Relaxed structures from a DFT study of the reaction Cl* + H* → HCl(g) (recombinative desorption) at the two atoms of the upper terrace's last dimer (Si-Cl and Si-H) on otherwise H-covered Si(001)-2×1 with rebonded SB steps

They can include metastable forms and reference structures, such as a clean host or a free molecule. Learned potentials proposed many of the starting structures, and made any amorphous part.

A slab (ClH91Si204), relaxed in r2SCAN+rVV10 with the first 128 atoms held:
296
Lattice="15.3748 0 0 0 30.7495 0 0 0 25" pbc="T T F"
H 1.922 0.789 6
H 5.766 0.789 6
H 9.609 0.789 6
H 13.453 0.789 6
H 1.922 3.055 6
H 5.766 3.055 6
H 9.609 3.055 6
H 13.453 3.055 6
H 1.922 4.633 6
H 5.766 4.633 6
H 9.609 4.633 6
H 13.453 4.633 6
H 1.922 6.899 6
H 5.766 6.899 6
H 9.609 6.899 6
H 13.453 6.899 6
H 1.922 8.476 6
H 5.766 8.476 6
H 9.609 8.476 6
H 13.453 8.476 6
H 1.922 10.742 6
H 5.766 10.742 6
H 9.609 10.742 6
H 13.453 10.742 6
H 1.922 12.32 6
H 5.766 12.32 6
H 9.609 12.32 6
H 13.453 12.32 6
H 1.922 14.586 6
H 5.766 14.586 6
H 9.609 14.586 6
H 13.453 14.586 6
H 1.922 16.164 6
H 5.766 16.164 6
H 9.609 16.164 6
H 13.453 16.164 6
H 1.922 18.43 6
H 5.766 18.43 6
H 9.609 18.43 6
H 13.453 18.43 6
H 1.922 20.007 6
H 5.766 20.007 6
H 9.609 20.007 6
H 13.453 20.007 6
H 1.922 22.273 6
H 5.766 22.273 6
H 9.609 22.273 6
H 13.453 22.273 6
H 1.922 23.851 6
H 5.766 23.851 6
H 9.609 23.851 6
H 13.453 23.851 6
H 1.922 26.117 6
H 5.766 26.117 6
H 9.609 26.117 6
H 13.453 26.117 6
H 1.922 27.695 6
H 5.766 27.695 6
H 9.609 27.695 6
H 13.453 27.695 6
H 1.922 29.961 6
H 5.766 29.961 6
H 9.609 29.961 6
H 13.453 29.961 6
Si 1.922 1.922 6.968
Si 5.766 1.922 6.968
Si 9.609 1.922 6.968
Si 13.453 1.922 6.968
Si 1.922 5.766 6.968
Si 5.766 5.766 6.968
Si 9.609 5.766 6.968
Si 13.453 5.766 6.968
Si 1.922 9.609 6.968
Si 5.766 9.609 6.968
Si 9.609 9.609 6.968
Si 13.453 9.609 6.968
Si 1.922 13.453 6.968
Si 5.766 13.453 6.968
Si 9.609 13.453 6.968
Si 13.453 13.453 6.968
Si 1.922 17.297 6.968
Si 5.766 17.297 6.968
Si 9.609 17.297 6.968
Si 13.453 17.297 6.968
Si 1.922 21.14 6.968
Si 5.766 21.14 6.968
Si 9.609 21.14 6.968
Si 13.453 21.14 6.968
Si 1.922 24.984 6.968
Si 5.766 24.984 6.968
Si 9.609 24.984 6.968
Si 13.453 24.984 6.968
Si 1.922 28.828 6.968
Si 5.766 28.828 6.968
Si 9.609 28.828 6.968
Si 13.453 28.828 6.968
Si 0 1.922 8.327
Si 3.844 1.922 8.327
Si 7.687 1.922 8.327
Si 11.531 1.922 8.327
Si 0 5.766 8.327
Si 3.844 5.766 8.327
Si 7.687 5.766 8.327
Si 11.531 5.766 8.327
Si 0 9.609 8.327
Si 3.844 9.609 8.327
Si 7.687 9.609 8.327
Si 11.531 9.609 8.327
Si 0 13.453 8.327
Si 3.844 13.453 8.327
Si 7.687 13.453 8.327
Si 11.531 13.453 8.327
Si 0 17.297 8.327
Si 3.844 17.297 8.327
Si 7.687 17.297 8.327
Si 11.531 17.297 8.327
Si 0 21.14 8.327
Si 3.844 21.14 8.327
Si 7.687 21.14 8.327
Si 11.531 21.14 8.327
Si 0 24.984 8.327
Si 3.844 24.984 8.327
Si 7.687 24.984 8.327
Si 11.531 24.984 8.327
Si 0 28.828 8.327
Si 3.844 28.828 8.327
Si 7.687 28.828 8.327
Si 11.531 28.828 8.327
Si 0 3.844 9.63
Si 3.844 3.844 9.63
Si 7.688 3.844 9.63
Si 11.531 3.844 9.63
Si 3.862 11.526 9.615
Si 7.667 11.527 9.616
Si 11.549 11.527 9.617
Si 15.355 11.526 9.615
Si 3.863 26.91 9.616
Si 7.668 26.911 9.616
Si 11.551 26.911 9.616
Si 15.355 26.911 9.616
Si 3.868 15.38 9.668
Si 7.662 15.38 9.669
Si 11.558 15.38 9.668
Si 15.351 15.38 9.669
Si 3.875 19.219 9.71
Si 7.654 19.218 9.71
Si 11.565 19.219 9.71
Si 15.342 19.218 9.711
Si 3.869 23.056 9.669
Si 7.662 23.056 9.669
Si 11.556 23.056 9.669
Si 15.35 23.056 9.669
Si 3.845 7.718 9.794
Si 7.685 7.718 9.794
Si 11.534 7.718 9.794
Si 15.373 7.718 9.794
Si 3.846 30.719 9.795
Si 7.685 30.719 9.795
Si 11.533 30.719 9.795
Si 15.373 30.719 9.795
Si 1.922 3.843 10.944
Si 5.766 3.843 10.944
Si 9.609 3.844 10.944
Si 13.453 3.843 10.944
Si 1.921 11.497 10.869
Si 9.607 11.502 10.873
Si 9.611 15.382 10.949
Si 1.922 26.94 10.869
Si 9.609 26.94 10.869
Si 5.764 11.579 10.957
Si 13.453 11.579 10.958
Si 1.922 15.381 10.954
Si 1.922 19.218 11.007
Si 9.61 19.219 11.004
Si 1.922 23.056 10.953
Si 9.609 23.055 10.953
Si 5.766 26.857 10.958
Si 13.453 26.857 10.958
Si 5.765 15.427 11.072
Si 13.454 15.428 11.073
Si 5.766 23.009 11.073
Si 13.453 23.008 11.073
Si 1.922 7.758 11.234
Si 5.765 7.777 11.244
Si 9.61 7.758 11.233
Si 13.453 7.777 11.245
Si 5.764 19.22 11.172
Si 13.453 19.218 11.174
Si 1.922 30.679 11.234
Si 5.766 30.659 11.245
Si 9.609 30.679 11.234
Si 13.453 30.659 11.245
Si 1.922 13.394 12.162
Si 9.611 13.402 12.168
Si 1.922 25.043 12.161
Si 9.609 25.043 12.161
Si 5.76 13.47 12.337
Si 13.456 13.47 12.337
Si 1.923 17.269 12.305
Si 9.614 17.268 12.299
Si 1.922 21.168 12.304
Si 9.609 21.167 12.304
Si 5.766 24.966 12.338
Si 13.453 24.966 12.338
Si 1.922 2.01 12.428
Si 5.766 2.003 12.426
Si 9.609 2.01 12.428
Si 13.453 2.003 12.426
Si 1.922 5.677 12.428
Si 5.765 5.684 12.426
Si 9.609 5.678 12.428
Si 13.453 5.684 12.426
Si 1.922 9.849 12.525
Si 9.611 9.849 12.524
Si 1.922 28.588 12.525
Si 9.609 28.588 12.526
Si 5.763 9.878 12.558
Si 13.454 9.879 12.559
Si 5.76 17.273 12.551
Si 13.455 17.272 12.556
Si 5.765 21.164 12.556
Si 13.453 21.164 12.556
Si 5.766 28.557 12.56
Si 13.453 28.557 12.559
Si -0.001 2.638 13.641
Si 3.845 2.638 13.641
Si 7.686 2.638 13.641
Si 11.533 2.638 13.641
Si -0.001 5.049 13.641
Si 3.845 5.049 13.641
Si 7.686 5.05 13.641
Si 11.533 5.049 13.641
Si 0.064 13.134 13.568
Si 3.78 13.133 13.57
Si 7.742 13.122 13.565
Si 11.475 13.132 13.571
Si 0.063 25.303 13.567
Si 3.781 25.303 13.567
Si 7.75 25.302 13.567
Si 11.469 25.302 13.567
Si 0.024 10.635 13.737
Si 3.82 10.635 13.737
Si 7.711 10.626 13.734
Si 11.509 10.633 13.738
Si 0.024 27.802 13.736
Si 3.82 27.802 13.736
Si 7.711 27.801 13.737
Si 11.507 27.801 13.736
Si 0.117 17.18 13.805
Si 3.728 17.18 13.807
Si 7.8 17.188 13.79
Si 11.418 17.18 13.804
Si 0.116 21.256 13.804
Si 3.728 21.255 13.804
Si 7.803 21.253 13.804
Si 11.415 21.254 13.804
Si 0.714 15.067 14.902
Si 3.134 15.067 14.905
Si 8.399 15.066 14.875
Si 10.827 15.064 14.899
Si 0.712 23.369 14.9
Si 3.132 23.369 14.9
Si 8.399 23.367 14.9
Si 10.819 23.368 14.9
H -0.001 2.112 15.039
H 3.845 2.112 15.039
H 7.687 2.112 15.039
H 11.532 2.112 15.039
H -0.001 5.575 15.039
H 3.845 5.576 15.039
H 7.687 5.576 15.039
H 11.532 5.575 15.039
Si 0.716 19.218 14.981
Si 3.13 19.218 14.982
Si 8.402 19.215 14.981
Si 10.816 19.216 14.982
H 0.04 10.143 15.146
H 3.804 10.142 15.146
H 7.726 10.143 15.146
H 11.492 10.142 15.147
H 0.039 28.293 15.146
H 3.804 28.293 15.146
H 7.727 28.292 15.146
H 11.492 28.292 15.146
H 0.226 15.067 16.314
H 3.619 15.067 16.318
H 11.271 15.07 16.324
H 0.227 23.369 16.313
H 3.617 23.369 16.313
H 7.914 23.367 16.313
H 11.304 23.368 16.313
H 0.221 19.218 16.39
H 3.624 19.219 16.391
H 7.903 19.207 16.388
H 11.31 19.215 16.391
Cl 7.692 15.091 16.838

A slab (H90Si204), relaxed in r2SCAN+rVV10 with the first 128 atoms held:
294
Lattice="15.3748 0 0 0 30.7495 0 0 0 25" pbc="T T F"
H 1.922 0.789 6
H 5.766 0.789 6
H 9.609 0.789 6
H 13.453 0.789 6
H 1.922 3.055 6
H 5.766 3.055 6
H 9.609 3.055 6
H 13.453 3.055 6
H 1.922 4.633 6
H 5.766 4.633 6
H 9.609 4.633 6
H 13.453 4.633 6
H 1.922 6.899 6
H 5.766 6.899 6
H 9.609 6.899 6
H 13.453 6.899 6
H 1.922 8.476 6
H 5.766 8.476 6
H 9.609 8.476 6
H 13.453 8.476 6
H 1.922 10.742 6
H 5.766 10.742 6
H 9.609 10.742 6
H 13.453 10.742 6
H 1.922 12.32 6
H 5.766 12.32 6
H 9.609 12.32 6
H 13.453 12.32 6
H 1.922 14.586 6
H 5.766 14.586 6
H 9.609 14.586 6
H 13.453 14.586 6
H 1.922 16.164 6
H 5.766 16.164 6
H 9.609 16.164 6
H 13.453 16.164 6
H 1.922 18.43 6
H 5.766 18.43 6
H 9.609 18.43 6
H 13.453 18.43 6
H 1.922 20.007 6
H 5.766 20.007 6
H 9.609 20.007 6
H 13.453 20.007 6
H 1.922 22.273 6
H 5.766 22.273 6
H 9.609 22.273 6
H 13.453 22.273 6
H 1.922 23.851 6
H 5.766 23.851 6
H 9.609 23.851 6
H 13.453 23.851 6
H 1.922 26.117 6
H 5.766 26.117 6
H 9.609 26.117 6
H 13.453 26.117 6
H 1.922 27.695 6
H 5.766 27.695 6
H 9.609 27.695 6
H 13.453 27.695 6
H 1.922 29.961 6
H 5.766 29.961 6
H 9.609 29.961 6
H 13.453 29.961 6
Si 1.922 1.922 6.968
Si 5.766 1.922 6.968
Si 9.609 1.922 6.968
Si 13.453 1.922 6.968
Si 1.922 5.766 6.968
Si 5.766 5.766 6.968
Si 9.609 5.766 6.968
Si 13.453 5.766 6.968
Si 1.922 9.609 6.968
Si 5.766 9.609 6.968
Si 9.609 9.609 6.968
Si 13.453 9.609 6.968
Si 1.922 13.453 6.968
Si 5.766 13.453 6.968
Si 9.609 13.453 6.968
Si 13.453 13.453 6.968
Si 1.922 17.297 6.968
Si 5.766 17.297 6.968
Si 9.609 17.297 6.968
Si 13.453 17.297 6.968
Si 1.922 21.14 6.968
Si 5.766 21.14 6.968
Si 9.609 21.14 6.968
Si 13.453 21.14 6.968
Si 1.922 24.984 6.968
Si 5.766 24.984 6.968
Si 9.609 24.984 6.968
Si 13.453 24.984 6.968
Si 1.922 28.828 6.968
Si 5.766 28.828 6.968
Si 9.609 28.828 6.968
Si 13.453 28.828 6.968
Si 0 1.922 8.327
Si 3.844 1.922 8.327
Si 7.687 1.922 8.327
Si 11.531 1.922 8.327
Si 0 5.766 8.327
Si 3.844 5.766 8.327
Si 7.687 5.766 8.327
Si 11.531 5.766 8.327
Si 0 9.609 8.327
Si 3.844 9.609 8.327
Si 7.687 9.609 8.327
Si 11.531 9.609 8.327
Si 0 13.453 8.327
Si 3.844 13.453 8.327
Si 7.687 13.453 8.327
Si 11.531 13.453 8.327
Si 0 17.297 8.327
Si 3.844 17.297 8.327
Si 7.687 17.297 8.327
Si 11.531 17.297 8.327
Si 0 21.14 8.327
Si 3.844 21.14 8.327
Si 7.687 21.14 8.327
Si 11.531 21.14 8.327
Si 0 24.984 8.327
Si 3.844 24.984 8.327
Si 7.687 24.984 8.327
Si 11.531 24.984 8.327
Si 0 28.828 8.327
Si 3.844 28.828 8.327
Si 7.687 28.828 8.327
Si 11.531 28.828 8.327
Si 0 3.843 9.63
Si 3.843 3.843 9.63
Si 7.688 3.843 9.63
Si 11.531 3.843 9.63
Si 3.861 11.526 9.616
Si 7.664 11.523 9.611
Si 11.546 11.525 9.615
Si 15.352 11.526 9.616
Si 3.863 26.911 9.615
Si 7.668 26.911 9.615
Si 11.551 26.911 9.615
Si 15.356 26.911 9.615
Si 3.874 15.38 9.674
Si 7.673 15.38 9.675
Si 11.55 15.381 9.673
Si 15.347 15.381 9.672
Si 3.875 19.22 9.711
Si 7.655 19.221 9.708
Si 11.562 19.221 9.709
Si 15.34 19.219 9.712
Si 3.869 23.057 9.669
Si 7.663 23.058 9.668
Si 11.557 23.058 9.667
Si 15.351 23.057 9.668
Si -0.001 7.716 9.792
Si 3.843 7.715 9.791
Si 7.687 7.715 9.792
Si 11.535 7.715 9.791
Si -0.001 30.719 9.794
Si 3.845 30.719 9.794
Si 7.685 30.72 9.794
Si 11.534 30.72 9.793
Si 1.922 3.843 10.944
Si 5.766 3.841 10.944
Si 9.61 3.839 10.944
Si 13.453 3.841 10.944
Si 1.919 11.496 10.869
Si 9.601 11.48 10.862
Si 9.61 23.068 10.95
Si 1.922 26.94 10.869
Si 9.61 26.947 10.866
Si 5.764 11.572 10.957
Si 13.448 11.574 10.96
Si 1.923 15.381 10.954
Si 9.613 15.374 10.976
Si 1.921 19.22 11.007
Si 9.608 19.234 11.003
Si 1.922 23.057 10.953
Si 5.765 26.86 10.957
Si 13.454 26.86 10.957
Si 5.777 15.427 11.082
Si 13.447 15.429 11.08
Si 5.766 23.014 11.072
Si 13.454 23.014 11.071
Si 9.612 7.743 11.23
Si 1.922 7.754 11.232
Si 5.762 7.766 11.236
Si 13.456 7.77 11.24
Si 5.766 19.226 11.173
Si 13.45 19.224 11.177
Si 1.922 30.679 11.233
Si 5.765 30.66 11.243
Si 9.609 30.682 11.232
Si 13.454 30.66 11.243
Si 1.921 13.392 12.161
Si 9.609 13.376 12.177
Si 1.922 25.044 12.161
Si 9.61 25.053 12.158
Si 5.761 13.461 12.342
Si 13.455 13.466 12.342
Si 1.921 17.27 12.304
Si 9.612 17.28 12.314
Si 1.922 21.17 12.304
Si 9.611 21.184 12.3
Si 5.767 24.971 12.338
Si 13.453 24.971 12.338
Si 1.922 2.009 12.428
Si 5.765 2.002 12.426
Si 9.61 2.008 12.429
Si 13.453 2.002 12.426
Si 1.922 5.676 12.429
Si 5.765 5.679 12.426
Si 9.61 5.67 12.427
Si 13.453 5.68 12.425
Si 1.921 9.845 12.523
Si 9.619 9.826 12.508
Si 5.756 9.86 12.549
Si 1.922 28.589 12.525
Si 9.61 28.596 12.521
Si 13.458 9.866 12.555
Si 5.76 17.282 12.558
Si 13.453 17.278 12.563
Si 5.768 21.172 12.558
Si 13.452 21.173 12.557
Si 5.764 28.561 12.557
Si 13.454 28.561 12.557
Si -0.001 2.637 13.641
Si 3.845 2.636 13.642
Si 7.686 2.635 13.641
Si 11.534 2.635 13.642
Si -0.001 5.048 13.642
Si 3.845 5.047 13.642
Si 7.686 5.046 13.64
Si 11.533 5.046 13.641
Si 0.064 13.129 13.569
Si 3.777 13.127 13.57
Si 7.733 13.055 13.57
Si 11.477 13.101 13.573
Si 0.062 25.306 13.567
Si 3.782 25.306 13.567
Si 7.751 25.32 13.565
Si 11.469 25.318 13.564
Si 0.024 10.629 13.735
Si 3.819 10.627 13.735
Si 7.709 10.568 13.725
Si 11.516 10.606 13.734
Si 0.024 27.804 13.736
Si 3.82 27.804 13.736
Si 7.712 27.813 13.732
Si 11.507 27.811 13.733
Si 0.117 17.183 13.806
Si 3.725 17.184 13.807
Si 11.419 17.216 13.823
Si 7.792 17.261 13.818
Si 0.115 21.26 13.804
Si 3.729 21.26 13.804
Si 7.808 21.293 13.803
Si 11.414 21.286 13.802
Si 8.564 15.092 14.525
Si 10.791 15.086 14.773
Si 0.711 15.066 14.9
Si 3.132 15.066 14.9
Si 0.712 23.373 14.901
Si 3.132 23.373 14.901
Si 8.402 23.399 14.901
Si 10.821 23.394 14.901
H 0 2.11 15.039
H 3.844 2.11 15.039
H 7.686 2.109 15.039
H 11.533 2.109 15.039
H -0.001 5.574 15.039
H 3.846 5.574 15.039
H 7.687 5.574 15.038
H 11.531 5.574 15.038
Si 0.714 19.222 14.982
Si 3.128 19.223 14.982
Si 8.414 19.284 14.999
Si 10.826 19.265 14.993
H 0.04 10.137 15.145
H 3.805 10.133 15.144
H 7.727 10.09 15.138
H 11.489 10.108 15.141
H 0.04 28.296 15.145
H 3.804 28.296 15.145
H 7.728 28.305 15.142
H 11.491 28.303 15.142
H 0.229 15.066 16.314
H 3.616 15.066 16.313
H 0.228 23.371 16.314
H 3.617 23.371 16.314
H 7.91 23.391 16.312
H 11.312 23.388 16.311
H 0.22 19.221 16.392
H 3.622 19.221 16.392
H 7.909 19.267 16.404
H 11.32 19.263 16.402

A slab (H90Si204), relaxed in r2SCAN+rVV10 with the first 128 atoms held:
294
Lattice="15.3748 0 0 0 30.7495 0 0 0 25" pbc="T T F"
H 1.922 0.789 6
H 5.766 0.789 6
H 9.609 0.789 6
H 13.453 0.789 6
H 1.922 3.055 6
H 5.766 3.055 6
H 9.609 3.055 6
H 13.453 3.055 6
H 1.922 4.633 6
H 5.766 4.633 6
H 9.609 4.633 6
H 13.453 4.633 6
H 1.922 6.899 6
H 5.766 6.899 6
H 9.609 6.899 6
H 13.453 6.899 6
H 1.922 8.476 6
H 5.766 8.476 6
H 9.609 8.476 6
H 13.453 8.476 6
H 1.922 10.742 6
H 5.766 10.742 6
H 9.609 10.742 6
H 13.453 10.742 6
H 1.922 12.32 6
H 5.766 12.32 6
H 9.609 12.32 6
H 13.453 12.32 6
H 1.922 14.586 6
H 5.766 14.586 6
H 9.609 14.586 6
H 13.453 14.586 6
H 1.922 16.164 6
H 5.766 16.164 6
H 9.609 16.164 6
H 13.453 16.164 6
H 1.922 18.43 6
H 5.766 18.43 6
H 9.609 18.43 6
H 13.453 18.43 6
H 1.922 20.007 6
H 5.766 20.007 6
H 9.609 20.007 6
H 13.453 20.007 6
H 1.922 22.273 6
H 5.766 22.273 6
H 9.609 22.273 6
H 13.453 22.273 6
H 1.922 23.851 6
H 5.766 23.851 6
H 9.609 23.851 6
H 13.453 23.851 6
H 1.922 26.117 6
H 5.766 26.117 6
H 9.609 26.117 6
H 13.453 26.117 6
H 1.922 27.695 6
H 5.766 27.695 6
H 9.609 27.695 6
H 13.453 27.695 6
H 1.922 29.961 6
H 5.766 29.961 6
H 9.609 29.961 6
H 13.453 29.961 6
Si 1.922 1.922 6.968
Si 5.766 1.922 6.968
Si 9.609 1.922 6.968
Si 13.453 1.922 6.968
Si 1.922 5.766 6.968
Si 5.766 5.766 6.968
Si 9.609 5.766 6.968
Si 13.453 5.766 6.968
Si 1.922 9.609 6.968
Si 5.766 9.609 6.968
Si 9.609 9.609 6.968
Si 13.453 9.609 6.968
Si 1.922 13.453 6.968
Si 5.766 13.453 6.968
Si 9.609 13.453 6.968
Si 13.453 13.453 6.968
Si 1.922 17.297 6.968
Si 5.766 17.297 6.968
Si 9.609 17.297 6.968
Si 13.453 17.297 6.968
Si 1.922 21.14 6.968
Si 5.766 21.14 6.968
Si 9.609 21.14 6.968
Si 13.453 21.14 6.968
Si 1.922 24.984 6.968
Si 5.766 24.984 6.968
Si 9.609 24.984 6.968
Si 13.453 24.984 6.968
Si 1.922 28.828 6.968
Si 5.766 28.828 6.968
Si 9.609 28.828 6.968
Si 13.453 28.828 6.968
Si 0 1.922 8.327
Si 3.844 1.922 8.327
Si 7.687 1.922 8.327
Si 11.531 1.922 8.327
Si 0 5.766 8.327
Si 3.844 5.766 8.327
Si 7.687 5.766 8.327
Si 11.531 5.766 8.327
Si 0 9.609 8.327
Si 3.844 9.609 8.327
Si 7.687 9.609 8.327
Si 11.531 9.609 8.327
Si 0 13.453 8.327
Si 3.844 13.453 8.327
Si 7.687 13.453 8.327
Si 11.531 13.453 8.327
Si 0 17.297 8.327
Si 3.844 17.297 8.327
Si 7.687 17.297 8.327
Si 11.531 17.297 8.327
Si 0 21.14 8.327
Si 3.844 21.14 8.327
Si 7.687 21.14 8.327
Si 11.531 21.14 8.327
Si 0 24.984 8.327
Si 3.844 24.984 8.327
Si 7.687 24.984 8.327
Si 11.531 24.984 8.327
Si 0 28.828 8.327
Si 3.844 28.828 8.327
Si 7.687 28.828 8.327
Si 11.531 28.828 8.327
Si 0 3.843 9.63
Si 3.843 3.843 9.63
Si 7.688 3.843 9.63
Si 11.531 3.843 9.63
Si 3.862 11.526 9.616
Si 7.667 11.524 9.613
Si 11.548 11.525 9.614
Si 15.354 11.526 9.616
Si 3.863 26.911 9.615
Si 7.668 26.911 9.615
Si 11.551 26.911 9.615
Si 15.356 26.911 9.615
Si 3.873 15.38 9.673
Si 7.671 15.38 9.674
Si 11.549 15.381 9.674
Si 15.347 15.381 9.672
Si 3.876 19.219 9.711
Si 7.655 19.221 9.709
Si 11.563 19.221 9.709
Si 15.341 19.219 9.711
Si 3.868 23.057 9.669
Si 7.662 23.058 9.668
Si 11.556 23.058 9.668
Si 15.35 23.057 9.669
Si -0.001 7.716 9.792
Si 3.844 7.715 9.791
Si 7.686 7.716 9.792
Si 11.534 7.715 9.792
Si 3.845 30.719 9.794
Si 7.685 30.719 9.794
Si 11.533 30.719 9.794
Si 15.373 30.719 9.794
Si 1.922 3.843 10.944
Si 5.766 3.841 10.944
Si 9.609 3.839 10.944
Si 13.453 3.841 10.944
Si 1.921 11.496 10.869
Si 9.606 11.483 10.863
Si 9.61 23.066 10.95
Si 1.922 26.94 10.869
Si 9.609 26.946 10.867
Si 5.766 11.573 10.957
Si 13.451 11.574 10.958
Si 1.922 15.381 10.954
Si 9.611 15.375 10.975
Si 1.921 19.22 11.007
Si 9.609 19.233 11.002
Si 1.922 23.057 10.953
Si 5.765 26.859 10.957
Si 13.454 26.86 10.957
Si 5.774 15.428 11.08
Si 13.447 15.429 11.079
Si 5.766 23.013 11.072
Si 13.453 23.013 11.072
Si 9.611 7.745 11.23
Si 1.922 7.755 11.233
Si 5.762 7.768 11.238
Si 13.456 7.77 11.24
Si 5.766 19.225 11.174
Si 13.451 19.224 11.175
Si 1.922 30.679 11.233
Si 5.765 30.66 11.243
Si 9.609 30.681 11.232
Si 13.454 30.66 11.244
Si 1.921 13.392 12.161
Si 9.608 13.379 12.177
Si 1.922 25.044 12.161
Si 9.61 25.052 12.159
Si 5.759 13.463 12.341
Si 13.457 13.465 12.34
Si 1.921 17.27 12.304
Si 9.61 17.281 12.312
Si 1.922 21.169 12.304
Si 9.61 21.182 12.3
Si 5.766 24.971 12.338
Si 13.453 24.97 12.338
Si 1.922 2.009 12.428
Si 5.765 2.002 12.426
Si 9.609 2.008 12.429
Si 13.453 2.002 12.426
Si 1.922 5.676 12.429
Si 5.765 5.68 12.426
Si 9.61 5.67 12.427
Si 13.453 5.68 12.426
Si 1.921 9.845 12.523
Si 9.613 9.828 12.511
Si 1.922 28.589 12.525
Si 9.61 28.595 12.522
Si 5.757 9.863 12.551
Si 13.459 9.866 12.553
Si 5.76 17.28 12.559
Si 13.455 17.279 12.56
Si 5.767 21.171 12.558
Si 13.452 21.172 12.557
Si 5.764 28.561 12.557
Si 13.454 28.561 12.557
Si -0.001 2.637 13.642
Si 3.845 2.636 13.642
Si 7.686 2.636 13.642
Si 11.533 2.635 13.642
Si -0.001 5.047 13.642
Si 3.845 5.047 13.642
Si 7.686 5.047 13.641
Si 11.533 5.046 13.641
Si 0.064 13.129 13.57
Si 3.777 13.128 13.57
Si 7.734 13.07 13.567
Si 11.48 13.092 13.568
Si 0.062 25.305 13.567
Si 3.782 25.305 13.567
Si 7.751 25.317 13.565
Si 11.469 25.316 13.565
Si 0.024 10.629 13.735
Si 3.819 10.628 13.735
Si 7.706 10.582 13.728
Si 11.515 10.6 13.732
Si 0.024 27.804 13.736
Si 3.82 27.804 13.736
Si 7.712 27.811 13.733
Si 11.507 27.81 13.733
Si 0.117 17.183 13.806
Si 3.725 17.183 13.807
Si 7.794 17.245 13.815
Si 11.42 17.224 13.817
Si 0.115 21.259 13.804
Si 3.728 21.259 13.804
Si 7.806 21.287 13.803
Si 11.414 21.283 13.802
Si 8.51 15.087 14.622
Si 10.769 15.083 14.736
Si 0.711 15.067 14.9
Si 3.132 15.066 14.901
Si 0.712 23.373 14.901
Si 3.132 23.373 14.901
Si 8.401 23.394 14.901
Si 10.82 23.392 14.901
H 0 2.11 15.039
H 3.844 2.11 15.039
H 7.686 2.109 15.039
H 11.533 2.109 15.039
H -0.001 5.574 15.039
H 3.845 5.574 15.039
H 7.687 5.574 15.038
H 11.531 5.574 15.038
Si 0.714 19.222 14.982
Si 3.129 19.222 14.982
Si 8.407 19.273 14.997
Si 10.82 19.263 14.993
H 0.039 10.137 15.145
H 3.804 10.135 15.144
H 7.726 10.098 15.14
H 11.492 10.109 15.141
H 0.039 28.296 15.145
H 3.805 28.296 15.145
H 7.727 28.303 15.142
H 11.491 28.302 15.143
H 0.228 15.066 16.314
H 3.615 15.066 16.314
H 0.227 23.371 16.314
H 3.617 23.371 16.314
H 7.911 23.387 16.312
H 11.31 23.386 16.312
H 0.22 19.221 16.392
H 3.622 19.221 16.392
H 7.907 19.261 16.404
H 11.317 19.258 16.401
